Relaxed structures: C2/m CoGe(100) on Fm-3m TiN(100)

4 cells of CoGe(100) on 8 of TiN(100), with [011] along [011]; the film is strained by +1.8% and −2.2% in the plane and +0.3% along its normal. The learned potential PET-MAD placed the film on the substrate, for up to three pairs of terminations. DFT then relaxed up to 6 Å on each side of the interface, with the rest of the substrate held and the rest of the film rigid, and the same atoms of each slab alone.

The interface (48 Co, 48 Ge, 48 N and 48 Ti atoms), relaxed in r2SCAN+rVV10:
192
Lattice="-5.9858 0 0 -2.9929 -11.9716 0 0 0 43.2" pbc="T T F"
N -5.984 -8.979 7.404
N -2.991 -8.979 7.404
N -5.984 -5.986 7.404
N -2.991 -5.986 7.404
N -5.984 -2.993 7.404
N -2.991 -2.993 7.404
N -5.984 0 7.404
N -2.991 0 7.404
Ti -7.482 -10.478 7.587
Ti -4.489 -10.478 7.587
Ti -7.482 -7.485 7.587
Ti -4.489 -7.485 7.587
Ti -4.489 -4.492 7.587
Ti -1.496 -4.492 7.587
Ti -4.489 -1.499 7.587
Ti -1.496 -1.499 7.587
N -7.482 -10.477 9.567
N -4.49 -10.477 9.567
Ti -5.988 -8.981 9.588
Ti -2.995 -8.981 9.588
N -7.482 -7.484 9.567
N -4.49 -7.484 9.567
Ti -5.988 -5.988 9.588
Ti -2.995 -5.988 9.588
N -4.49 -4.491 9.567
N -1.497 -4.491 9.567
Ti -5.988 -2.995 9.588
Ti -2.995 -2.995 9.588
N -4.49 -1.498 9.567
N -1.497 -1.498 9.567
Ti -2.995 -0.002 9.588
Ti -0.002 -0.002 9.588
Ti -7.485 -10.475 11.668
Ti -4.492 -10.475 11.668
N -5.986 -8.98 11.697
N -2.993 -8.98 11.697
Ti -7.485 -7.482 11.668
Ti -4.492 -7.482 11.668
N -5.986 -5.987 11.697
N -2.993 -5.987 11.697
Ti -4.492 -4.49 11.668
Ti -1.499 -4.49 11.668
N -5.986 -2.994 11.697
N -2.993 -2.994 11.697
Ti -4.492 -1.497 11.668
Ti -1.499 -1.497 11.668
N -2.993 -0.001 11.697
N -0.001 -0.001 11.697
Ti -5.983 -11.969 13.8
N -7.485 -10.475 13.803
N -4.49 -10.472 13.774
Ti -5.992 -8.976 13.806
Ti -2.999 -8.975 13.801
N -7.487 -7.481 13.78
N -4.495 -7.482 13.809
Ti -5.992 -5.988 13.801
Ti -2.999 -5.984 13.811
N -4.498 -4.49 13.781
N -1.501 -4.491 13.806
Ti -5.985 -2.995 13.784
Ti -2.997 -2.994 13.808
N -4.494 -1.497 13.773
N -1.495 -1.499 13.77
Ti -0.003 -0.005 13.797
Ti -7.483 -10.48 15.938
Ti -4.482 -10.475 15.884
N -2.992 -8.984 15.928
Ti -7.495 -7.48 15.891
Ti -4.508 -7.486 15.93
N -6.004 -5.984 15.935
Ti -4.511 -4.479 15.903
Ti -1.5 -4.476 15.936
N -5.992 -2.992 15.935
N -3.001 -2.992 15.92
Ti -4.509 -1.505 15.883
Ti -1.48 -1.489 15.896
N -2.987 -0.004 15.884
N -8.973 -11.966 15.953
N -5.992 -8.98 15.961
N -3.006 -5.981 15.964
Ti -5.972 -11.969 17.924
N -4.465 -10.473 17.938
N -4.467 -1.47 17.938
N -1.492 -1.521 17.93
Ti -3 -8.996 17.982
N -7.509 -7.496 17.963
N -4.501 -7.486 18.03
Ti -6.003 -5.961 17.998
Ti -3.027 -6.008 18.044
N -4.544 -4.506 17.963
N -1.535 -4.459 18.014
Ti -3.004 -2.955 17.959
N -7.449 -10.506 18.061
Ti -5.993 -8.985 18.06
Ti -5.979 -0.021 18.093
Ti -5.985 -2.939 18.169
Co -7.151 -10.672 19.936
Co -4.55 -7.625 19.901
Co -1.845 -4.484 19.863
Ge -4.221 -3.41 20.415
Ge -2.135 -0.313 20.365
Ge -6.436 -6.314 20.537
Co -6.211 -1.976 20.532
Ge -2.89 -9.23 20.576
Co -3.264 -11.387 21.508
Ge -5.209 -9.906 21.551
Co -6.899 -8.354 21.576
Ge -2.797 -6.833 21.594
Co -4.562 -5.409 21.612
Co -2.466 -2.374 21.557
Ge -4.397 -0.899 21.595
Ge -6.53 -3.918 21.748
Ge -8.021 -9.917 23.076
Ge -5.725 -6.937 23.125
Ge -3.505 -3.909 23.1
Ge -1.267 -0.945 23.051
Co -5.18 -0.186 23.738
Co -4.093 -10.689 23.804
Co -5.931 -9.202 23.752
Co -7.806 -7.674 23.813
Co -3.659 -6.185 23.79
Co -5.56 -4.681 23.814
Co -1.446 -3.183 23.79
Co -3.326 -1.671 23.808
Ge -6.159 -11.393 24.608
Ge -3.901 -8.412 24.587
Ge -1.651 -5.405 24.611
Ge -5.402 -2.401 24.601
Ge -3.133 -11.414 25.901
Ge -6.874 -8.421 25.901
Ge -4.629 -5.429 25.901
Ge -2.385 -2.436 25.901
Co -5.005 -9.903 26.033
Co -2.76 -6.91 26.033
Co -6.502 -3.917 26.033
Co -4.257 -0.924 26.033
Co -7.282 -10.496 27.271
Co -5.038 -7.503 27.271
Co -2.793 -4.511 27.271
Co -0.548 -1.518 27.271
Ge -3.169 -8.986 27.407
Ge -6.91 -5.993 27.407
Ge -4.665 -3 27.407
Ge -2.421 -0.007 27.407
Ge -6.13 -9.014 28.707
Ge -3.885 -6.021 28.707
Ge -1.641 -3.028 28.707
Ge -5.382 -0.035 28.707
Co -6.335 -11.244 29.511
Co -8.204 -9.746 29.509
Co -4.091 -8.251 29.511
Co -5.959 -6.753 29.509
Co -1.846 -5.258 29.511
Co -3.715 -3.76 29.509
Co -5.587 -2.265 29.511
Co -1.47 -0.767 29.509
Ge -4.292 -10.482 30.311
Ge -2.047 -7.489 30.311
Ge -5.789 -4.496 30.311
Ge -3.544 -1.503 30.311
Ge -7.239 -10.524 31.607
Ge -4.995 -7.531 31.607
Ge -2.75 -4.538 31.607
Ge -0.505 -1.545 31.607
Co -3.121 -9.015 31.744
Co -6.862 -6.022 31.744
Co -4.618 -3.029 31.744
Co -2.373 -0.036 31.744
Co -5.381 -9.616 32.927
Co -3.137 -6.623 32.927
Co -6.878 -3.63 32.927
Co -4.633 -0.637 32.927
Ge -3.514 -11.094 33.071
Ge -7.255 -8.101 33.071
Ge -5.011 -5.108 33.071
Ge -2.766 -2.115 33.071
Ge -6.452 -11.143 34.437
Ge -4.207 -8.15 34.437
Ge -1.962 -5.157 34.437
Ge -5.703 -2.165 34.437
Co -8.552 -11.858 35.106
Co -6.307 -8.865 35.106
Co -4.062 -5.872 35.106
Co -1.818 -2.879 35.106
Co -4.407 -10.378 35.17
Co -2.162 -7.386 35.17
Co -5.903 -4.393 35.17
Co -3.659 -1.4 35.17
Ge -8.326 -9.641 35.83
Ge -6.081 -6.648 35.83
Ge -3.837 -3.655 35.83
Ge -1.592 -0.662 35.83

The strained slab of C2/m CoGe(100) alone (48 Co and 48 Ge atoms), relaxed in r2SCAN+rVV10:
96
Lattice="-5.9858 0 0 -2.9929 -11.9716 0 0 0 28.8" pbc="T T F"
Ge -2.855 -9.252 6.621
Ge -6.596 -6.259 6.622
Ge -4.351 -3.266 6.622
Ge -2.107 -0.273 6.622
Co -6.966 -10.756 7.001
Co -4.721 -7.763 7
Co -2.477 -4.77 7
Co -6.218 -1.777 7
Co -3.206 -11.376 7.864
Co -6.947 -8.383 7.864
Co -4.702 -5.39 7.864
Co -2.458 -2.397 7.864
Ge -5.059 -9.874 8.023
Ge -2.814 -6.882 8.023
Ge -6.555 -3.889 8.023
Ge -4.311 -0.896 8.023
Ge -8.005 -9.92 9.332
Ge -5.761 -6.926 9.333
Ge -3.516 -3.934 9.332
Ge -1.271 -0.941 9.333
Co -4.09 -10.653 10.124
Co -5.97 -9.15 10.115
Co -7.831 -7.661 10.124
Co -3.725 -6.157 10.115
Co -5.586 -4.668 10.124
Co -1.48 -3.164 10.115
Co -3.341 -1.675 10.124
Co -5.222 -0.171 10.115
Ge -6.17 -11.379 10.924
Ge -3.926 -8.386 10.924
Ge -1.681 -5.393 10.924
Ge -5.422 -2.4 10.924
Ge -3.146 -11.409 12.227
Ge -6.887 -8.416 12.227
Ge -4.642 -5.423 12.227
Ge -2.397 -2.43 12.227
Co -5.018 -9.897 12.359
Co -2.773 -6.904 12.359
Co -6.514 -3.911 12.359
Co -4.269 -0.918 12.359
Co -7.295 -10.491 13.597
Co -5.05 -7.498 13.597
Co -2.806 -4.505 13.597
Co -0.561 -1.512 13.597
Ge -3.182 -8.98 13.733
Ge -6.923 -5.987 13.733
Ge -4.678 -2.994 13.733
Ge -2.433 -0.002 13.733
Ge -6.143 -9.008 15.033
Ge -3.898 -6.015 15.033
Ge -1.653 -3.022 15.033
Ge -5.394 -0.029 15.033
Co -6.348 -11.238 15.837
Co -8.217 -9.74 15.835
Co -4.103 -8.245 15.837
Co -5.972 -6.747 15.835
Co -1.859 -5.252 15.837
Co -3.727 -3.754 15.835
Co -5.6 -2.26 15.837
Co -1.483 -0.761 15.835
Ge -4.305 -10.476 16.637
Ge -2.06 -7.483 16.637
Ge -5.801 -4.49 16.637
Ge -3.557 -1.497 16.637
Ge -7.252 -10.518 17.933
Ge -5.007 -7.526 17.933
Ge -2.763 -4.533 17.933
Ge -0.518 -1.54 17.933
Co -3.134 -9.009 18.07
Co -6.875 -6.017 18.07
Co -4.63 -3.024 18.07
Co -2.386 -0.031 18.07
Co -5.394 -9.61 19.253
Co -3.149 -6.617 19.253
Co -6.89 -3.624 19.253
Co -4.646 -0.631 19.253
Ge -3.527 -11.088 19.397
Ge -7.268 -8.095 19.397
Ge -5.023 -5.103 19.397
Ge -2.779 -2.11 19.397
Ge -6.464 -11.138 20.763
Ge -4.22 -8.145 20.763
Ge -1.975 -5.152 20.763
Ge -5.716 -2.159 20.763
Co -8.564 -11.852 21.432
Co -6.32 -8.859 21.432
Co -4.075 -5.866 21.432
Co -1.83 -2.873 21.432
Co -4.419 -10.373 21.496
Co -2.175 -7.38 21.496
Co -5.916 -4.387 21.496
Co -3.671 -1.394 21.496
Ge -8.338 -9.635 22.156
Ge -6.094 -6.643 22.156
Ge -3.849 -3.65 22.156
Ge -1.604 -0.657 22.156

The interface (48 Co, 48 Ge, 48 N and 48 Ti atoms), relaxed in r2SCAN+rVV10:
192
Lattice="-5.9858 0 0 -2.9929 -11.9716 0 0 0 43.2" pbc="T T F"
N -5.984 -8.979 7.5
N -2.991 -8.979 7.5
N -5.984 -5.986 7.5
N -2.991 -5.986 7.5
N -5.984 -2.993 7.5
N -2.991 -2.993 7.5
N -5.984 0 7.5
N -2.991 0 7.5
Ti -7.482 -10.478 7.683
Ti -4.489 -10.478 7.683
Ti -7.482 -7.485 7.683
Ti -4.489 -7.485 7.683
Ti -4.489 -4.492 7.683
Ti -1.496 -4.492 7.683
Ti -4.489 -1.499 7.683
Ti -1.496 -1.499 7.683
N -7.482 -10.477 9.664
N -4.49 -10.477 9.664
Ti -5.988 -8.981 9.684
Ti -2.995 -8.981 9.684
N -7.482 -7.484 9.664
N -4.49 -7.484 9.664
Ti -5.988 -5.988 9.684
Ti -2.995 -5.988 9.684
N -4.49 -4.491 9.664
N -1.497 -4.491 9.664
Ti -5.988 -2.995 9.684
Ti -2.995 -2.995 9.684
N -4.49 -1.498 9.664
N -1.497 -1.498 9.664
Ti -2.995 -0.002 9.684
Ti -0.002 -0.002 9.684
Ti -7.485 -10.475 11.764
Ti -4.492 -10.475 11.764
N -5.986 -8.98 11.793
N -2.993 -8.98 11.793
Ti -7.485 -7.482 11.764
Ti -4.492 -7.482 11.764
N -5.986 -5.987 11.793
N -2.993 -5.987 11.793
Ti -4.492 -4.49 11.764
Ti -1.499 -4.49 11.764
N -5.986 -2.994 11.793
N -2.993 -2.994 11.793
Ti -4.492 -1.497 11.764
Ti -1.499 -1.497 11.764
N -2.993 -0.001 11.793
N -0.001 -0.001 11.793
N -7.483 -10.474 13.868
N -4.493 -10.473 13.869
Ti -5.979 -8.98 13.888
Ti -2.993 -8.978 13.909
N -7.48 -7.483 13.902
N -4.487 -7.481 13.871
Ti -5.983 -5.987 13.915
Ti -2.992 -5.981 13.894
N -4.491 -4.49 13.908
N -1.501 -4.492 13.88
Ti -5.996 -2.998 13.901
Ti -3 -2.994 13.908
N -4.496 -1.5 13.876
N -1.501 -1.499 13.873
Ti -2.999 -0.001 13.899
Ti -0.007 -0.004 13.907
Ti -7.476 -10.465 15.983
Ti -4.513 -10.48 15.985
N -5.98 -8.976 16.041
N -2.987 -8.983 16.008
Ti -7.462 -7.483 16.025
Ti -4.467 -7.49 15.983
N -5.974 -5.986 16.029
N -2.988 -5.985 16.049
Ti -4.471 -4.484 16.033
Ti -1.512 -4.492 15.988
N -6.001 -2.998 16.025
Ti -4.519 -1.509 15.99
Ti -1.526 -1.507 15.991
N -3.01 -0.004 16.002
N -0.013 0 16.032
N -3.009 -2.995 16.071
N -4.484 -10.487 18.047
Ti -2.971 -9.033 18.048
Ti -3.033 -11.94 18.08
N -7.5 -10.456 18.067
N -7.434 -7.499 18.093
N -4.453 -7.475 18.059
Ti -5.886 -6.027 18.061
N -1.524 -4.48 18.062
Ti -6.064 -2.977 18.119
N -4.538 -1.498 18.062
N -1.526 -1.463 18.055
Ti -3.032 -0.006 18.076
Ti -5.973 -8.987 18.242
Ti -2.967 -6.004 18.236
N -4.488 -4.489 18.176
Ti -3.002 -2.946 18.196
Co -7.241 -7.204 19.949
Co -4.872 -4.222 20.053
Ge -7.148 -4.812 20.159
Ge -4.812 -1.777 20.205
Ge -5.553 -10.837 20.442
Ge -3.436 -7.872 20.472
Co -2.736 -1.161 20.783
Co -3.093 -5.706 20.901
Co -0.787 -2.679 20.875
Co -7.634 -11.579 20.97
Co -3.488 -10.063 21.003
Co -5.522 -8.661 20.96
Ge -5.337 -6.363 21.454
Ge -2.999 -3.382 21.517
Ge -0.727 -0.376 21.647
Ge -7.53 -9.241 21.827
Co -4.183 -4.839 22.931
Ge -4.518 -9.357 23.043
Ge -2.227 -6.33 22.956
Ge -5.965 -3.359 22.962
Ge -3.699 -0.424 22.965
Co -1.859 -1.9 23.053
Co -8.6 -10.907 23.193
Co -6.318 -7.755 23.213
Co -4.874 -11.452 24.32
Co -2.599 -8.452 24.268
Co -6.377 -5.42 24.3
Co -4.114 -2.471 24.308
Ge -4.463 -6.881 24.442
Ge -2.268 -3.934 24.434
Ge -6.752 -9.973 24.486
Ge -6.009 -0.987 24.466
Ge -3.707 -9.965 25.746
Ge -7.448 -6.972 25.746
Ge -5.203 -3.979 25.746
Ge -2.958 -0.986 25.746
Co -5.78 -10.696 26.548
Co -3.536 -7.703 26.548
Co -1.291 -4.71 26.548
Co -5.032 -1.718 26.548
Co -7.653 -9.202 26.55
Co -5.408 -6.209 26.55
Co -3.163 -3.216 26.55
Co -0.919 -0.223 26.55
Ge -7.854 -11.433 27.35
Ge -5.61 -8.44 27.35
Ge -3.365 -5.447 27.35
Ge -1.12 -2.454 27.35
Ge -4.833 -11.46 28.653
Ge -2.589 -8.467 28.653
Ge -6.33 -5.474 28.653
Ge -4.085 -2.481 28.653
Co -6.706 -9.948 28.784
Co -4.461 -6.956 28.784
Co -2.216 -3.963 28.784
Co -5.957 -0.97 28.784
Co -2.997 -10.542 30.023
Co -6.738 -7.549 30.023
Co -4.494 -4.556 30.023
Co -2.249 -1.563 30.023
Ge -4.87 -9.032 30.159
Ge -2.625 -6.039 30.159
Ge -6.366 -3.046 30.159
Ge -4.121 -0.053 30.159
Ge -7.828 -9.061 31.463
Ge -5.583 -6.068 31.463
Ge -3.339 -3.075 31.463
Ge -1.094 -0.083 31.463
Co -3.914 -9.79 32.246
Co -7.655 -6.798 32.246
Co -5.411 -3.805 32.246
Co -3.166 -0.812 32.246
Co -8.03 -11.29 32.259
Co -5.786 -8.297 32.259
Co -3.541 -5.304 32.259
Co -1.296 -2.311 32.259
Ge -5.993 -10.518 33.05
Ge -3.748 -7.525 33.05
Ge -1.504 -4.532 33.05
Ge -5.245 -1.539 33.05
Ge -2.942 -10.572 34.362
Ge -6.683 -7.579 34.362
Ge -4.439 -4.586 34.362
Ge -2.194 -1.593 34.362
Co -4.8 -9.07 34.5
Co -2.555 -6.077 34.5
Co -6.296 -3.084 34.5
Co -4.052 -0.091 34.5
Co -7.037 -9.678 35.443
Co -4.793 -6.685 35.443
Co -2.548 -3.692 35.443
Co -0.303 -0.699 35.443
Ge -5.158 -11.187 35.737
Ge -2.913 -8.194 35.737
Ge -6.654 -5.201 35.737
Ge -4.409 -2.208 35.737

The strained slab of C2/m CoGe(100) alone (48 Co and 48 Ge atoms), relaxed in r2SCAN+rVV10:
96
Lattice="-5.9858 0 0 -2.9929 -11.9716 0 0 0 28.8" pbc="T T F"
Ge -5.576 -10.876 6.634
Ge -3.332 -7.883 6.634
Ge -7.073 -4.891 6.634
Ge -4.828 -1.898 6.634
Co -7.593 -11.654 7.306
Co -3.518 -10.132 7.251
Co -5.348 -8.662 7.306
Co -7.259 -7.14 7.252
Co -3.103 -5.669 7.305
Co -5.014 -4.146 7.251
Co -0.859 -2.676 7.305
Co -2.77 -1.154 7.251
Ge -7.447 -9.378 7.958
Ge -5.202 -6.385 7.956
Ge -2.957 -3.392 7.957
Ge -0.712 -0.4 7.955
Co -8.55 -10.884 9.438
Ge -4.421 -9.408 9.373
Co -6.304 -7.89 9.438
Ge -2.176 -6.414 9.374
Co -4.06 -4.898 9.438
Ge -5.917 -3.422 9.374
Co -1.815 -1.904 9.438
Ge -3.673 -0.429 9.373
Co -4.828 -11.472 10.731
Co -2.583 -8.48 10.73
Co -6.324 -5.487 10.731
Co -4.079 -2.494 10.73
Ge -6.712 -9.96 10.851
Ge -4.467 -6.966 10.851
Ge -2.223 -3.974 10.851
Ge -5.964 -0.981 10.851
Ge -3.676 -9.992 12.162
Ge -7.418 -6.999 12.162
Ge -5.173 -4.006 12.162
Ge -2.928 -1.013 12.162
Co -5.75 -10.724 12.963
Co -7.623 -9.229 12.966
Co -3.506 -7.731 12.963
Co -5.378 -6.236 12.966
Co -1.261 -4.738 12.963
Co -3.134 -3.243 12.966
Co -5.002 -1.745 12.963
Co -0.889 -0.25 12.966
Ge -7.824 -11.46 13.766
Ge -5.58 -8.467 13.766
Ge -3.335 -5.474 13.766
Ge -1.09 -2.481 13.766
Ge -4.803 -11.487 15.069
Ge -2.559 -8.494 15.069
Ge -6.3 -5.502 15.069
Ge -4.055 -2.509 15.069
Co -6.676 -9.976 15.2
Co -4.431 -6.983 15.2
Co -2.186 -3.99 15.2
Co -5.928 -0.997 15.2
Co -2.967 -10.569 16.439
Co -6.708 -7.576 16.439
Co -4.464 -4.584 16.439
Co -2.219 -1.591 16.439
Ge -4.84 -9.059 16.574
Ge -2.595 -6.066 16.574
Ge -6.336 -3.073 16.574
Ge -4.091 -0.08 16.574
Ge -7.798 -9.089 17.879
Ge -5.553 -6.096 17.879
Ge -3.309 -3.103 17.879
Ge -1.064 -0.11 17.879
Co -8 -11.317 18.674
Co -3.884 -9.818 18.661
Co -5.756 -8.324 18.674
Co -7.625 -6.825 18.661
Co -3.511 -5.331 18.674
Co -5.381 -3.832 18.661
Co -1.266 -2.338 18.674
Co -3.136 -0.839 18.661
Ge -5.963 -10.545 19.466
Ge -3.718 -7.552 19.466
Ge -1.474 -4.559 19.466
Ge -5.215 -1.566 19.466
Ge -2.912 -10.599 20.777
Ge -6.653 -7.607 20.777
Ge -4.409 -4.614 20.777
Ge -2.164 -1.621 20.777
Co -4.77 -9.097 20.916
Co -2.525 -6.104 20.916
Co -6.266 -3.111 20.916
Co -4.022 -0.118 20.916
Co -7.007 -9.705 21.859
Co -4.763 -6.712 21.859
Co -2.518 -3.719 21.859
Co -0.273 -0.726 21.859
Ge -5.128 -11.214 22.153
Ge -2.883 -8.222 22.153
Ge -6.624 -5.229 22.153
Ge -4.379 -2.236 22.153
